Relaxed surfaces of AlCr4 (I4/mmm)

Miller indices refer to the conventional cell with roughly a = 3.0 Å, c = 14.8 Å. A slab's termination, or an adsorbate's site, needn't be the most stable one. Unless it was free, the lattice is the bulk crystal's, which may come from another functional.

A (110) slab (8 Al and 32 Cr atoms), relaxed in r2SCAN:
40
Lattice="4.2294 0 0 0 14.9051 0 0 0 20.6241" pbc="T T F"
Al 0 0 7.036
Al 2.115 7.453 7.036
Cr 2.115 1.535 7.124
Cr 0 2.938 7.128
Cr 2.115 4.515 7.128
Cr 0 5.917 7.124
Cr 0 8.988 7.124
Cr 2.115 10.39 7.128
Cr 0 11.967 7.128
Cr 2.115 13.37 7.124
Cr 0 1.549 9.242
Cr 2.115 2.956 9.244
Cr 0 4.497 9.244
Cr 2.115 5.903 9.242
Cr 2.115 9.002 9.242
Cr 0 10.408 9.244
Cr 2.115 11.95 9.244
Cr 0 13.356 9.242
Al 2.115 0 9.255
Al 0 7.453 9.255
Al 0 0 11.37
Cr 2.115 1.549 11.382
Cr 0 2.956 11.381
Cr 2.115 4.497 11.381
Cr 0 5.903 11.382
Al 2.115 7.453 11.37
Cr 0 9.002 11.382
Cr 2.115 10.408 11.381
Cr 0 11.95 11.381
Cr 2.115 13.356 11.382
Cr 0 1.535 13.5
Cr 2.115 2.938 13.496
Cr 0 4.515 13.496
Cr 2.115 5.917 13.5
Cr 2.115 8.988 13.5
Cr 0 10.39 13.496
Cr 2.115 11.967 13.496
Cr 0 13.37 13.5
Al 2.115 0 13.588
Al 0 7.453 13.588

A (110) slab with H added as an adsorbate (16 Al, 64 Cr and 1 H atoms, net moment 0.3 μB), relaxed in r2SCAN with the first 40 atoms held:
81
Lattice="8.4588 0 0 0 14.9051 0 0 0 20.6241" pbc="T T F"
Al 0 0 5.786
Al 4.229 0 5.786
Al 2.115 7.453 5.786
Al 6.344 7.453 5.786
Cr 2.115 1.535 5.874
Cr 6.344 1.535 5.874
Cr 0 2.938 5.878
Cr 4.229 2.938 5.878
Cr 2.115 4.515 5.878
Cr 6.344 4.515 5.878
Cr 0 5.917 5.874
Cr 4.229 5.917 5.874
Cr 0 8.988 5.874
Cr 4.229 8.988 5.874
Cr 2.115 10.39 5.878
Cr 6.344 10.39 5.878
Cr 0 11.967 5.878
Cr 4.229 11.967 5.878
Cr 2.115 13.37 5.874
Cr 6.344 13.37 5.874
Al 2.115 0 8.005
Al 6.344 0 8.005
Cr 0 1.549 7.992
Cr 4.229 1.549 7.992
Cr 2.115 2.956 7.994
Cr 6.344 2.956 7.994
Cr 0 4.497 7.994
Cr 4.229 4.497 7.994
Cr 2.115 5.903 7.992
Cr 6.344 5.903 7.992
Al 0 7.453 8.005
Al 4.229 7.453 8.005
Cr 2.115 9.002 7.992
Cr 6.344 9.002 7.992
Cr 0 10.408 7.994
Cr 4.229 10.408 7.994
Cr 2.115 11.95 7.994
Cr 6.344 11.95 7.994
Cr 0 13.356 7.992
Cr 4.229 13.356 7.992
Al 0 0 10.119
Cr 2.114 1.547 10.133
Cr 6.343 1.549 10.132
Cr -0.001 2.955 10.128
Cr 4.229 2.956 10.13
Cr 2.114 4.497 10.129
Cr 6.343 4.497 10.129
Cr 0 5.899 10.129
Cr 4.229 5.901 10.134
Al 2.115 7.459 10.138
Al 6.344 7.454 10.116
Cr 0 9.004 10.127
Cr 4.227 9.003 10.132
Cr 2.114 10.41 10.118
Cr 6.353 10.41 10.129
Cr 0 11.949 10.126
Cr 4.227 11.95 10.129
Cr 2.113 13.354 10.131
Cr 6.344 13.354 10.13
Al 4.229 14.902 10.124
Cr 2.112 2.94 12.24
Cr 6.343 2.937 12.244
Cr 4.231 4.515 12.242
Cr 8.455 4.514 12.238
Cr 6.352 8.996 12.242
Cr 4.244 10.391 12.231
Cr 8.441 10.399 12.233
Cr 6.351 11.96 12.236
Cr 8.453 13.367 12.247
Al 6.337 -0.001 12.334
Cr 4.224 1.536 12.251
Cr 8.457 1.531 12.252
Cr 2.113 5.913 12.263
Cr 6.342 5.924 12.252
Al 0.009 7.459 12.32
Al 4.216 7.466 12.338
Cr 2.111 9.037 12.269
Cr 2.098 11.94 12.26
Cr 4.223 13.353 12.254
Al 2.114 14.896 12.338
H 1.454 10.454 13.31

A (110) slab with H added as an adsorbate (16 Al, 64 Cr and 1 H atoms, net moment 0.1 μB), relaxed in r2SCAN with the first 40 atoms held:
81
Lattice="8.4588 0 0 0 14.9051 0 0 0 20.6241" pbc="T T F"
Al 0 0 5.786
Al 4.229 0 5.786
Al 2.115 7.453 5.786
Al 6.344 7.453 5.786
Cr 2.115 1.535 5.874
Cr 6.344 1.535 5.874
Cr 0 2.938 5.878
Cr 4.229 2.938 5.878
Cr 2.115 4.515 5.878
Cr 6.344 4.515 5.878
Cr 0 5.917 5.874
Cr 4.229 5.917 5.874
Cr 0 8.988 5.874
Cr 4.229 8.988 5.874
Cr 2.115 10.39 5.878
Cr 6.344 10.39 5.878
Cr 0 11.967 5.878
Cr 4.229 11.967 5.878
Cr 2.115 13.37 5.874
Cr 6.344 13.37 5.874
Al 2.115 0 8.005
Al 6.344 0 8.005
Cr 0 1.549 7.992
Cr 4.229 1.549 7.992
Cr 2.115 2.956 7.994
Cr 6.344 2.956 7.994
Cr 0 4.497 7.994
Cr 4.229 4.497 7.994
Cr 2.115 5.903 7.992
Cr 6.344 5.903 7.992
Al 0 7.453 8.005
Al 4.229 7.453 8.005
Cr 2.115 9.002 7.992
Cr 6.344 9.002 7.992
Cr 0 10.408 7.994
Cr 4.229 10.408 7.994
Cr 2.115 11.95 7.994
Cr 6.344 11.95 7.994
Cr 0 13.356 7.992
Cr 4.229 13.356 7.992
Cr 2.115 1.546 10.133
Cr 6.344 1.549 10.132
Cr 0 2.954 10.129
Cr 4.23 2.954 10.129
Cr 2.115 4.495 10.126
Cr 6.344 4.496 10.129
Cr 4.232 5.9 10.132
Cr 8.457 5.9 10.132
Al 2.115 7.448 10.112
Al 6.344 7.458 10.126
Cr 0.001 9.006 10.134
Cr 4.229 9.006 10.134
Cr 2.115 10.411 10.111
Cr 0.001 11.949 10.127
Cr 4.229 11.949 10.127
Cr 2.115 13.361 10.121
Cr 6.344 13.353 10.132
Al 4.231 14.904 10.12
Al 8.458 14.904 10.12
Cr 6.344 10.413 10.151
Cr 2.115 2.94 12.238
Cr 6.344 2.935 12.244
Cr 4.231 4.513 12.24
Cr 8.457 4.513 12.24
Cr 2.115 5.915 12.248
Cr 2.115 8.986 12.22
Cr 2.115 11.971 12.22
Cr 0.003 13.359 12.248
Cr 4.226 13.359 12.248
Cr 0.001 1.531 12.252
Cr 4.228 1.531 12.252
Cr 6.344 5.917 12.256
Al 0.002 7.458 12.339
Al 4.228 7.458 12.339
Cr 6.344 9.012 12.262
Cr 0.032 10.394 12.284
Cr 4.197 10.394 12.284
Cr 6.344 11.961 12.251
Al 2.115 14.895 12.336
Al 6.344 14.9 12.335
H 2.115 10.45 13.297

A (110) slab with OH added as an adsorbate (16 Al, 64 Cr, 1 H and 1 O atoms, net moment 0.6 μB), relaxed in r2SCAN with the first 40 atoms held:
82
Lattice="8.4588 0 0 0 14.9051 0 0 0 20.6241" pbc="T T F"
Al 0 0 5.786
Al 4.229 0 5.786
Al 2.115 7.453 5.786
Al 6.344 7.453 5.786
Cr 2.115 1.535 5.874
Cr 6.344 1.535 5.874
Cr 0 2.938 5.878
Cr 4.229 2.938 5.878
Cr 2.115 4.515 5.878
Cr 6.344 4.515 5.878
Cr 0 5.917 5.874
Cr 4.229 5.917 5.874
Cr 0 8.988 5.874
Cr 4.229 8.988 5.874
Cr 2.115 10.39 5.878
Cr 6.344 10.39 5.878
Cr 0 11.967 5.878
Cr 4.229 11.967 5.878
Cr 2.115 13.37 5.874
Cr 6.344 13.37 5.874
Al 2.115 0 8.005
Al 6.344 0 8.005
Cr 0 1.549 7.992
Cr 4.229 1.549 7.992
Cr 2.115 2.956 7.994
Cr 6.344 2.956 7.994
Cr 0 4.497 7.994
Cr 4.229 4.497 7.994
Cr 2.115 5.903 7.992
Cr 6.344 5.903 7.992
Al 0 7.453 8.005
Al 4.229 7.453 8.005
Cr 2.115 9.002 7.992
Cr 6.344 9.002 7.992
Cr 0 10.408 7.994
Cr 4.229 10.408 7.994
Cr 2.115 11.95 7.994
Cr 6.344 11.95 7.994
Cr 0 13.356 7.992
Cr 4.229 13.356 7.992
Al 4.225 0.003 10.109
Cr 2.111 1.558 10.121
Cr 6.343 1.55 10.136
Cr 4.228 2.957 10.128
Cr 8.456 2.956 10.132
Cr 2.113 4.499 10.127
Cr 6.344 4.497 10.13
Cr 4.23 5.903 10.131
Cr 8.457 5.907 10.135
Al 2.115 7.45 10.113
Al 6.343 7.453 10.12
Cr 0 9.004 10.133
Cr 4.23 9.001 10.125
Cr 2.112 10.41 10.133
Cr 6.353 10.403 10.124
Cr 0 11.949 10.123
Cr 4.22 11.948 10.118
Cr 2.113 13.349 10.132
Cr 6.349 13.364 10.133
Al 0.003 14.894 10.155
Cr 2.115 2.944 12.232
Cr 6.337 2.944 12.243
Cr 4.226 4.519 12.242
Cr 8.457 4.519 12.246
Cr 2.118 8.978 12.23
Cr 6.349 9 12.243
Cr 4.22 10.383 12.22
Cr 6.267 11.966 12.2
Cr 4.21 13.383 12.237
Al 2.088 0.011 12.29
Cr 4.227 1.531 12.253
Cr 8.454 1.553 12.273
Cr 2.113 5.922 12.251
Cr 6.344 5.918 12.252
Al 4.233 7.453 12.337
Cr 8.412 10.432 12.295
Cr 2.207 11.94 12.254
Cr 8.428 13.287 12.31
Al 6.359 14.895 12.345
Al 8.455 7.459 12.351
O 0.717 11.859 13.586
H 0.816 11.873 14.542

A (110) slab (16 Al and 64 Cr atoms), relaxed in r2SCAN with the first 40 atoms held:
80
Lattice="8.4588 0 0 0 14.9051 0 0 0 20.6241" pbc="T T F"
Al 0 0 5.786
Al 4.229 0 5.786
Al 2.115 7.453 5.786
Al 6.344 7.453 5.786
Cr 2.115 1.535 5.874
Cr 6.344 1.535 5.874
Cr 0 2.938 5.878
Cr 4.229 2.938 5.878
Cr 2.115 4.515 5.878
Cr 6.344 4.515 5.878
Cr 0 5.917 5.874
Cr 4.229 5.917 5.874
Cr 0 8.988 5.874
Cr 4.229 8.988 5.874
Cr 2.115 10.39 5.878
Cr 6.344 10.39 5.878
Cr 0 11.967 5.878
Cr 4.229 11.967 5.878
Cr 2.115 13.37 5.874
Cr 6.344 13.37 5.874
Al 2.115 0 8.005
Al 6.344 0 8.005
Cr 0 1.549 7.992
Cr 4.229 1.549 7.992
Cr 2.115 2.956 7.994
Cr 6.344 2.956 7.994
Cr 0 4.497 7.994
Cr 4.229 4.497 7.994
Cr 2.115 5.903 7.992
Cr 6.344 5.903 7.992
Al 0 7.453 8.005
Al 4.229 7.453 8.005
Cr 2.115 9.002 7.992
Cr 6.344 9.002 7.992
Cr 0 10.408 7.994
Cr 4.229 10.408 7.994
Cr 2.115 11.95 7.994
Cr 6.344 11.95 7.994
Cr 0 13.356 7.992
Cr 4.229 13.356 7.992
Al 0 -0.001 10.121
Al 4.23 0 10.12
Cr 2.115 1.549 10.131
Cr 6.344 1.55 10.131
Cr 0.001 2.956 10.129
Cr 4.23 2.956 10.129
Cr 2.115 4.497 10.129
Cr 6.345 4.497 10.129
Cr 0 5.903 10.131
Cr 4.23 5.902 10.131
Al 2.115 7.452 10.121
Al 6.344 7.453 10.12
Cr 0.001 9.003 10.131
Cr 4.229 9.003 10.131
Cr 2.115 10.409 10.13
Cr 6.345 10.409 10.13
Cr 0 11.948 10.131
Cr 4.23 11.949 10.13
Cr 2.114 13.355 10.131
Cr 6.345 13.355 10.132
Cr 4.23 1.535 12.25
Cr 2.115 2.938 12.242
Cr 6.344 2.937 12.243
Cr 0 4.515 12.243
Cr 4.23 4.516 12.242
Cr 2.115 8.99 12.25
Cr 0.001 10.391 12.247
Cr 4.23 10.39 12.242
Cr 2.116 11.967 12.245
Cr 6.345 11.967 12.245
Cr 0 13.366 12.25
Al 2.113 -0.001 12.335
Al 6.346 0 12.335
Cr 0 1.538 12.251
Cr 2.115 5.916 12.252
Cr 6.345 5.916 12.251
Al 0.001 7.454 12.336
Al 4.23 7.452 12.335
Cr 6.345 8.99 12.251
Cr 4.23 13.368 12.252
